Relaxed structures from a DFT study of interstitial Mo at the Frank partial of interstitial type in Si (Fd-3m)

They can include metastable forms and reference structures, such as a clean host or a free molecule. Learned potentials proposed many of the starting structures, and made any amorphous part.

The defect in the dipole's cell (MoSi624), relaxed in r2SCAN:
625
Lattice="20.0514 -20.3168 -0.0005 20.2121 20.3168 -0.0013 0 0 15.3992" pbc="T T T"
Si 25.354 -12.406 0.016
Si 25.368 -10.067 0.048
Si 18.649 -9.758 0.018
Si 14.127 -9.143 0.007
Si 20.896 -9.016 0.035
Si 14.14 -6.755 0.042
Si 23.337 5.922 0.043
Si 18.801 9.02 0.031
Si 21.049 9.773 0.008
Si 14.333 12.397 0.021
Si 27.653 -9.548 0.089
Si 27.648 -7.172 0.095
Si 20.918 -6.668 0.07
Si 29.924 -6.647 0.079
Si 23.195 -5.99 0.084
Si 16.375 -5.89 0.063
Si 29.957 -4.283 0.07
Si 23.237 -3.618 0.118
Si 16.389 -3.512 0.11
Si 25.52 -2.925 0.131
Si 11.8 -2.805 0.118
Si 18.668 -2.735 0.115
Si 21.045 2.752 0.102
Si 27.94 2.928 0.092
Si 23.323 3.536 0.084
Si 16.459 3.602 0.125
Si 16.501 5.978 0.088
Si 9.78 6.551 0.123
Si 18.781 6.668 0.064
Si 12.047 7.127 0.107
Si 12.044 9.505 0.087
Si 14.324 10.051 0.052
Si 25.438 -0.511 0.212
Si 18.718 -0.363 0.175
Si 27.662 0.246 0.249
Si 20.994 0.379 0.167
Si 14.172 2.891 0.157
Si 9.758 4.157 0.171
Si 14.178 0.472 0.271
Si 11.915 -0.293 0.424
Si 8.288 -1.333 1.476
Si 5.999 -1.132 1.605
Si 33.662 -1.138 1.702
Si 5.942 1.129 1.662
Si 33.748 1.124 1.677
Si 22.064 18.353 1.745
Si 19.726 -19.146 1.773
Si 6.38 -4.755 1.844
Si 8.5 -3.626 1.842
Si 35.792 -1.947 1.77
Si 31.518 1.464 1.815
Si 3.831 1.954 1.752
Si 37.791 1.984 1.768
Si 22.121 16.012 1.84
Si 19.914 19.16 1.771
Si 24.113 -16.064 1.877
Si 17.556 -15.99 1.856
Si 19.752 -15.203 1.868
Si 26.441 -13.26 1.941
Si 13.1 -13.157 1.88
Si 19.752 -12.872 1.905
Si 15.282 -12.206 1.898
Si 21.987 -12.15 1.921
Si 15.283 -9.852 1.93
Si 10.815 -9.543 1.894
Si 17.511 -9.007 1.948
Si 10.857 -7.17 1.889
Si 33.319 -4.729 1.907
Si 35.614 -4.252 1.879
Si 26.709 3.749 1.943
Si 31.214 3.783 1.888
Si 6.359 4.734 1.9
Si 33.35 4.838 1.856
Si 26.71 6.152 1.921
Si 28.853 7.273 1.89
Si 22.199 9.036 1.935
Si 28.889 9.639 1.886
Si 24.425 9.9 1.914
Si 17.702 12.154 1.919
Si 24.429 12.257 1.884
Si 19.936 12.885 1.897
Si 26.61 13.237 1.866
Si 13.247 13.257 1.945
Si 19.928 15.217 1.861
Si 28.741 -10.457 2.019
Si 22.009 -9.816 1.957
Si 24.285 -9.198 1.976
Si 31.005 -7.528 2.019
Si 24.306 -6.838 2.005
Si 17.526 -6.647 1.985
Si 26.589 -6.233 2.024
Si 12.982 -6.017 1.971
Si 19.788 -5.878 1.999
Si 12.97 -3.584 2.033
Si 19.823 -3.514 2.035
Si 22.112 -2.788 2.046
Si 15.233 -2.732 2.043
Mo 29.133 1.128 1.958
Si 24.493 2.763 2.004
Si 19.896 3.53 2.028
Si 19.925 5.894 1.991
Si 13.113 6.197 2.037
Si 22.187 6.673 1.969
Si 15.392 6.823 2.011
Si 8.695 7.483 2.034
Si 15.412 9.187 1.979
Si 17.686 9.818 1.954
Si 10.96 10.416 2.016
Si 26.628 -3.83 2.05
Si 28.972 -3.422 2.053
Si 22.142 -0.406 2.099
Si 17.579 0.423 2.109
Si 24.413 0.355 2.137
Si 17.606 2.799 2.052
Si 10.793 3.152 2.131
Si 13.074 3.792 2.073
Si 15.311 -0.338 2.168
Si 10.872 0.716 2.425
Si 29.047 -1.163 2.609
Si 8.816 -0.065 3.339
Si 5.017 -1.919 3.552
Si 7.14 1.596 3.583
Si 34.657 1.957 3.636
Si 20.741 -18.343 3.702
Si 32.497 -1.556 3.652
Si 2.86 -1.156 3.66
Si 36.804 -1.142 3.693
Si 30.863 0.167 3.676
Si 2.828 1.156 3.677
Si 36.805 1.174 3.695
Si 28.006 2.908 3.712
Si 18.896 18.356 3.699
Si 20.825 -16.001 3.789
Si 23.043 -15.267 3.805
Si 16.473 -15.217 3.789
Si 23.076 -12.954 3.844
Si 16.436 -12.895 3.822
Si 18.648 -12.095 3.835
Si 11.971 -10.184 3.823
Si 9.707 -6.524 3.806
Si 5.174 -4.207 3.76
Si 9.724 -4.137 3.791
Si 32.247 -3.868 3.837
Si 7.443 3.878 3.822
Si 29.989 4.323 3.792
Si 34.516 4.252 3.782
Si 30.017 6.677 3.823
Si 32.152 7.782 3.809
Si 25.582 9.202 3.847
Si 27.741 10.275 3.818
Si 21.049 12.114 3.825
Si 27.782 12.636 3.798
Si 23.26 12.927 3.806
Si 16.611 12.957 3.843
Si 23.219 15.248 3.77
Si 16.636 15.272 3.808
Si 18.85 16.013 3.783
Si 25.356 -12.402 3.867
Si 25.372 -10.061 3.901
Si 18.653 -9.754 3.87
Si 27.657 -9.539 3.941
Si 14.13 -9.137 3.859
Si 20.901 -9.012 3.886
Si 14.142 -6.751 3.894
Si 20.926 -6.662 3.919
Si 23.206 -5.983 3.933
Si 16.377 -5.888 3.914
Si 23.34 3.532 3.93
Si 23.344 5.916 3.894
Si 16.502 5.978 3.938
Si 18.781 6.669 3.914
Si 25.571 6.812 3.873
Si 18.801 9.021 3.881
Si 12.043 9.506 3.941
Si 21.049 9.773 3.859
Si 14.323 10.051 3.902
Si 14.333 12.397 3.871
Si 27.658 -7.16 3.953
Si 29.936 -6.63 3.98
Si 29.956 -4.259 4.032
Si 23.256 -3.61 3.961
Si 16.391 -3.51 3.96
Si 25.546 -2.91 3.982
Si 11.8 -2.806 3.969
Si 18.67 -2.734 3.964
Si 25.599 -0.502 4.042
Si 18.723 -0.363 4.025
Si 21.001 0.378 4.015
Si 21.057 2.751 3.952
Si 14.172 2.891 4.007
Si 16.459 3.603 3.975
Si 9.757 4.157 4.022
Si 9.779 6.551 3.974
Si 12.045 7.128 3.959
Si 14.177 0.472 4.12
Si 27.936 0.089 4.158
Si 11.914 -0.294 4.273
Si 8.282 -1.333 5.327
Si 5.992 -1.132 5.457
Si 5.936 1.129 5.514
Si 19.735 -19.146 5.629
Si 35.817 -1.943 5.627
Si 33.709 -1.1 5.585
Si 33.702 1.164 5.554
Si 31.43 1.417 5.567
Si 3.823 1.954 5.606
Si 37.804 1.984 5.631
Si 22.062 18.353 5.595
Si 19.912 19.16 5.621
Si 24.112 -16.064 5.727
Si 17.56 -15.989 5.71
Si 19.755 -15.201 5.72
Si 13.092 -13.177 5.733
Si 10.811 -9.552 5.748
Si 10.855 -7.177 5.741
Si 6.378 -4.754 5.695
Si 35.62 -4.247 5.733
Si 8.498 -3.626 5.693
Si 26.819 3.539 5.746
Si 31.177 3.723 5.703
Si 33.309 4.815 5.71
Si 28.882 9.625 5.748
Si 24.427 12.259 5.737
Si 19.936 12.885 5.747
Si 26.609 13.239 5.719
Si 19.928 15.217 5.712
Si 22.121 16.012 5.69
Si 26.441 -13.259 5.792
Si 19.756 -12.87 5.756
Si 15.274 -12.214 5.751
Si 21.991 -12.145 5.772
Si 15.28 -9.858 5.781
Si 22.014 -9.81 5.808
Si 24.29 -9.187 5.827
Si 17.509 -9.009 5.798
Si 17.526 -6.648 5.834
Si 12.98 -6.02 5.822
Si 19.79 -5.879 5.847
Si 33.328 -4.732 5.762
Si 24.527 2.735 5.836
Si 6.358 4.734 5.75
Si 19.927 5.894 5.84
Si 26.756 6.014 5.765
Si 22.19 6.67 5.817
Si 28.839 7.253 5.75
Si 22.199 9.034 5.785
Si 15.413 9.187 5.829
Si 17.687 9.818 5.804
Si 24.423 9.902 5.767
Si 17.703 12.154 5.77
Si 13.252 13.255 5.798
Si 28.742 -10.455 5.871
Si 31.011 -7.537 5.891
Si 24.315 -6.824 5.856
Si 26.597 -6.209 5.877
Si 26.641 -3.799 5.904
Si 12.969 -3.586 5.883
Si 19.826 -3.515 5.882
Si 22.119 -2.791 5.888
Si 15.232 -2.733 5.892
Si 22.173 -0.414 5.927
Si 24.46 0.338 5.949
Si 17.608 2.799 5.9
Si 19.899 3.529 5.873
Si 13.075 3.792 5.923
Si 13.114 6.197 5.887
Si 15.393 6.823 5.86
Si 8.694 7.485 5.884
Si 10.963 10.411 5.876
Si 28.923 -3.169 5.959
Si 15.309 -0.339 6.016
Si 17.577 0.423 5.955
Si 10.794 3.151 5.981
Si 28.886 -0.731 6.25
Si 10.872 0.716 6.274
Si 8.817 -0.065 7.187
Si 5.009 -1.918 7.405
Si 30.851 0.086 7.354
Si 7.142 1.597 7.43
Si 32.524 -1.58 7.513
Si 2.849 -1.155 7.515
Si 2.822 1.156 7.534
Si 34.661 1.954 7.493
Si 20.734 -18.344 7.565
Si 20.825 -16.002 7.641
Si 16.464 -15.218 7.637
Si 5.172 -4.206 7.611
Si 9.724 -4.138 7.64
Si 36.815 -1.139 7.556
Si 36.807 1.174 7.554
Si 34.506 4.248 7.629
Si 27.78 12.634 7.649
Si 23.217 15.25 7.622
Si 18.852 16.014 7.635
Si 18.902 18.357 7.556
Si 23.043 -15.266 7.655
Si 23.077 -12.953 7.694
Si 16.436 -12.896 7.672
Si 25.357 -12.399 7.717
Si 18.648 -12.094 7.684
Si 11.958 -10.214 7.673
Si 25.374 -10.057 7.75
Si 18.654 -9.754 7.719
Si 14.12 -9.153 7.708
Si 20.902 -9.009 7.735
Si 14.138 -6.762 7.742
Si 9.706 -6.526 7.656
Si 32.247 -3.875 7.686
Si 7.443 3.879 7.671
Si 29.964 4.197 7.654
Si 23.349 5.905 7.737
Si 29.987 6.586 7.664
Si 25.589 6.767 7.696
Si 32.126 7.74 7.658
Si 18.802 9.02 7.731
Si 25.591 9.172 7.681
Si 21.05 9.772 7.708
Si 27.737 10.272 7.67
Si 21.048 12.114 7.675
Si 14.336 12.396 7.723
Si 23.258 12.929 7.657
Si 16.613 12.958 7.694
Si 16.638 15.273 7.66
Si 27.659 -9.532 7.79
Si 27.657 -7.151 7.801
Si 20.928 -6.658 7.769
Si 29.923 -6.582 7.815
Si 23.208 -5.973 7.783
Si 16.374 -5.893 7.762
Si 23.255 -3.597 7.815
Si 16.389 -3.514 7.808
Si 25.542 -2.89 7.834
Si 11.8 -2.806 7.818
Si 18.67 -2.737 7.81
Si 21.012 0.374 7.845
Si 21.066 2.748 7.792
Si 27.915 2.816 7.759
Si 23.355 3.522 7.764
Si 16.461 3.602 7.824
Si 16.503 5.978 7.787
Si 9.779 6.551 7.824
Si 18.782 6.668 7.763
Si 12.047 7.124 7.81
Si 12.045 9.501 7.794
Si 14.324 10.051 7.753
Si 29.938 -4.187 7.851
Si 25.545 -0.465 7.931
Si 18.729 -0.365 7.863
Si 14.173 2.889 7.855
Si 9.757 4.157 7.871
Si 14.177 0.47 7.968
Si 11.914 -0.294 8.122
Si 27.812 0.295 8.074
Si 8.285 -1.332 9.174
Si 5.996 -1.131 9.303
Si 31.362 1.358 9.323
Si 33.713 -1.105 9.444
Si 5.942 1.129 9.362
Si 33.651 1.156 9.383
Si 19.717 -19.145 9.492
Si 6.378 -4.754 9.544
Si 8.498 -3.625 9.542
Si 35.82 -1.941 9.489
Si 3.831 1.955 9.454
Si 37.78 1.98 9.5
Si 22.118 16.016 9.54
Si 22.051 18.357 9.453
Si 19.897 19.161 9.487
Si 24.114 -16.063 9.576
Si 17.552 -15.992 9.559
Si 19.749 -15.203 9.568
Si 26.442 -13.258 9.641
Si 13.082 -13.192 9.58
Si 19.754 -12.872 9.605
Si 15.266 -12.222 9.598
Si 21.988 -12.147 9.621
Si 15.276 -9.865 9.63
Si 10.809 -9.559 9.595
Si 17.504 -9.014 9.647
Si 10.856 -7.181 9.589
Si 33.326 -4.736 9.611
Si 35.618 -4.245 9.583
Si 31.186 3.672 9.558
Si 6.36 4.735 9.599
Si 33.305 4.799 9.562
Si 26.728 6.049 9.643
Si 28.84 7.231 9.596
Si 22.202 9.028 9.632
Si 28.886 9.61 9.592
Si 24.43 9.885 9.605
Si 17.702 12.155 9.622
Si 24.431 12.247 9.578
Si 19.934 12.887 9.597
Si 26.608 13.239 9.567
Si 13.251 13.254 9.648
Si 19.927 15.219 9.563
Si 28.742 -10.454 9.718
Si 22.011 -9.812 9.657
Si 24.287 -9.189 9.676
Si 31.004 -7.518 9.722
Si 24.309 -6.826 9.705
Si 17.522 -6.653 9.683
Si 26.59 -6.212 9.726
Si 12.98 -6.023 9.67
Si 19.784 -5.882 9.696
Si 12.97 -3.588 9.732
Si 19.817 -3.518 9.732
Si 22.105 -2.791 9.74
Si 15.233 -2.734 9.74
Si 24.481 2.746 9.712
Si 17.612 2.797 9.747
Si 19.906 3.526 9.718
Si 26.739 3.607 9.68
Si 19.93 5.891 9.687
Si 13.116 6.191 9.735
Si 22.194 6.664 9.662
Si 15.393 6.823 9.71
Si 8.696 7.486 9.733
Si 15.413 9.187 9.679
Si 17.687 9.818 9.654
Si 10.959 10.423 9.717
Si 26.626 -3.804 9.752
Si 28.906 -3.168 9.801
Si 22.127 -0.413 9.786
Si 24.389 0.347 9.818
Si 17.58 0.421 9.797
Si 10.794 3.151 9.83
Si 13.076 3.789 9.771
Si 15.312 -0.34 9.862
Si 28.827 -0.723 10.073
Si 10.873 0.716 10.123
Si 8.819 -0.065 11.036
Si 30.801 0.083 11.181
Si 5.017 -1.917 11.251
Si 7.144 1.596 11.281
Si 20.746 -18.342 11.408
Si 32.489 -1.574 11.356
Si 2.86 -1.155 11.362
Si 36.78 -1.141 11.433
Si 2.832 1.156 11.38
Si 36.743 1.173 11.411
Si 34.574 1.936 11.354
Si 18.877 18.36 11.422
Si 20.827 -16.001 11.487
Si 23.044 -15.266 11.503
Si 16.459 -15.226 11.487
Si 23.077 -12.954 11.542
Si 16.429 -12.903 11.519
Si 18.642 -12.099 11.532
Si 11.957 -10.216 11.521
Si 9.706 -6.526 11.502
Si 5.172 -4.205 11.459
Si 9.725 -4.138 11.488
Si 32.24 -3.874 11.531
Si 7.444 3.879 11.52
Si 29.965 4.182 11.499
Si 34.5 4.236 11.481
Si 29.992 6.576 11.511
Si 32.125 7.738 11.505
Si 25.583 9.189 11.538
Si 27.74 10.268 11.515
Si 21.048 12.113 11.522
Si 27.782 12.631 11.494
Si 23.258 12.928 11.497
Si 16.61 12.96 11.546
Si 23.218 15.249 11.465
Si 16.635 15.276 11.511
Si 18.848 16.015 11.486
Si 25.357 -12.401 11.566
Si 25.371 -10.06 11.598
Si 18.649 -9.758 11.568
Si 27.657 -9.537 11.638
Si 14.119 -9.154 11.556
Si 20.897 -9.014 11.584
Si 27.651 -7.158 11.646
Si 14.136 -6.764 11.592
Si 20.921 -6.663 11.618
Si 23.199 -5.981 11.632
Si 16.372 -5.895 11.612
Si 27.899 2.822 11.623
Si 23.331 3.53 11.637
Si 23.339 5.913 11.596
Si 16.503 5.977 11.636
Si 18.783 6.667 11.61
Si 25.572 6.794 11.566
Si 18.802 9.019 11.578
Si 12.046 9.498 11.632
Si 21.049 9.771 11.554
Si 14.324 10.052 11.603
Si 14.334 12.398 11.575
Si 29.918 -6.59 11.654
Si 29.932 -4.198 11.684
Si 23.239 -3.605 11.664
Si 16.386 -3.516 11.659
Si 25.523 -2.902 11.681
Si 11.801 -2.806 11.667
Si 18.665 -2.738 11.662
Si 18.71 -0.366 11.718
Si 20.981 0.376 11.703
Si 21.049 2.75 11.653
Si 14.174 2.889 11.704
Si 16.462 3.601 11.671
Si 9.758 4.157 11.721
Si 9.78 6.551 11.672
Si 12.047 7.123 11.654
Si 25.491 -0.479 11.771
Si 14.181 0.47 11.817
Si 27.738 0.286 11.877
Si 11.917 -0.294 11.971
Si 8.287 -1.332 13.024
Si 5.998 -1.131 13.154
Si 5.944 1.129 13.213
Si 19.726 -19.147 13.326
Si 33.605 -1.103 13.333
Si 33.542 1.156 13.255
Si 31.228 1.328 13.253
Si 3.833 1.955 13.303
Si 37.79 1.981 13.322
Si 22.066 18.351 13.297
Si 19.917 19.159 13.327
Si 24.113 -16.064 13.426
Si 17.559 -15.993 13.403
Si 19.753 -15.204 13.416
Si 13.083 -13.189 13.428
Si 15.267 -12.221 13.446
Si 10.811 -9.554 13.443
Si 10.856 -7.178 13.437
Si 6.379 -4.752 13.391
Si 35.611 -4.24 13.431
Si 8.5 -3.625 13.39
Si 35.74 -1.927 13.358
Si 31.178 3.665 13.41
Si 6.359 4.733 13.449
Si 33.3 4.799 13.407
Si 28.849 7.237 13.443
Si 28.888 9.615 13.438
Si 24.425 12.266 13.425
Si 19.936 12.884 13.446
Si 26.608 13.242 13.412
Si 19.928 15.216 13.411
Si 22.122 16.009 13.389
Si 26.441 -13.26 13.49
Si 19.752 -12.874 13.453
Si 21.986 -12.151 13.47
Si 15.276 -9.864 13.478
Si 22.006 -9.817 13.506
Si 24.281 -9.199 13.525
Si 17.504 -9.014 13.496
Si 17.521 -6.653 13.533
Si 12.98 -6.021 13.519
Si 19.783 -5.884 13.547
Si 33.322 -4.726 13.461
Si 26.746 3.617 13.541
Si 19.922 5.894 13.539
Si 26.73 6.061 13.495
Si 22.183 6.673 13.515
Si 22.196 9.037 13.482
Si 15.413 9.186 13.528
Si 17.688 9.816 13.502
Si 24.417 9.913 13.45
Si 17.703 12.152 13.469
Si 13.246 13.259 13.499
Si 28.741 -10.458 13.566
Si 31.008 -7.546 13.551
Si 24.298 -6.838 13.554
Si 26.578 -6.234 13.574
Si 26.603 -3.831 13.594
Si 12.969 -3.587 13.582
Si 19.815 -3.52 13.584
Si 28.881 -3.212 13.622
Si 22.102 -2.794 13.594
Si 15.232 -2.733 13.592
Si 22.107 -0.415 13.634
Si 24.483 2.743 13.572
Si 17.603 2.798 13.6
Si 19.892 3.53 13.574
Si 13.076 3.791 13.621
Si 13.115 6.196 13.585
Si 15.394 6.822 13.559
Si 8.694 7.482 13.582
Si 10.962 10.404 13.556
Si 15.309 -0.34 13.716
Si 24.361 0.342 13.664
Si 17.577 0.422 13.656
Si 10.795 3.151 13.68
Si 28.711 -0.779 13.833
Si 10.875 0.716 13.973
Si 8.82 -0.066 14.886
Si 5.019 -1.92 15.102
Si 7.146 1.596 15.131
Si 34.622 1.956 15.14
Si 32.327 -1.519 15.241
Si 2.862 -1.157 15.211
Si 30.52 0.116 15.179
Si 2.829 1.155 15.227
Si 36.778 1.174 15.235
Si 20.742 -18.343 15.252
Si 20.825 -16.002 15.337
Si 16.471 -15.22 15.332
Si 5.174 -4.208 15.309
Si 9.725 -4.135 15.338
Si 36.805 -1.141 15.252
Si 30 4.252 15.349
Si 34.514 4.25 15.319
Si 27.782 12.639 15.341
Si 23.219 15.248 15.319
Si 18.849 16.012 15.332
Si 18.896 18.356 15.252
Si 23.043 -15.268 15.354
Si 23.074 -12.956 15.392
Si 16.433 -12.898 15.367
Si 18.645 -12.097 15.381
Si 11.967 -10.195 15.371
Si 9.707 -6.522 15.351
Si 32.241 -3.853 15.38
Si 7.444 3.879 15.37
Si 30.019 6.626 15.364
Si 25.556 6.839 15.394
Si 32.144 7.767 15.354
Si 25.574 9.22 15.374
Si 27.739 10.28 15.358
Si 21.049 12.114 15.374
Si 23.26 12.927 15.354
Si 16.611 12.958 15.391
Si 16.634 15.273 15.354
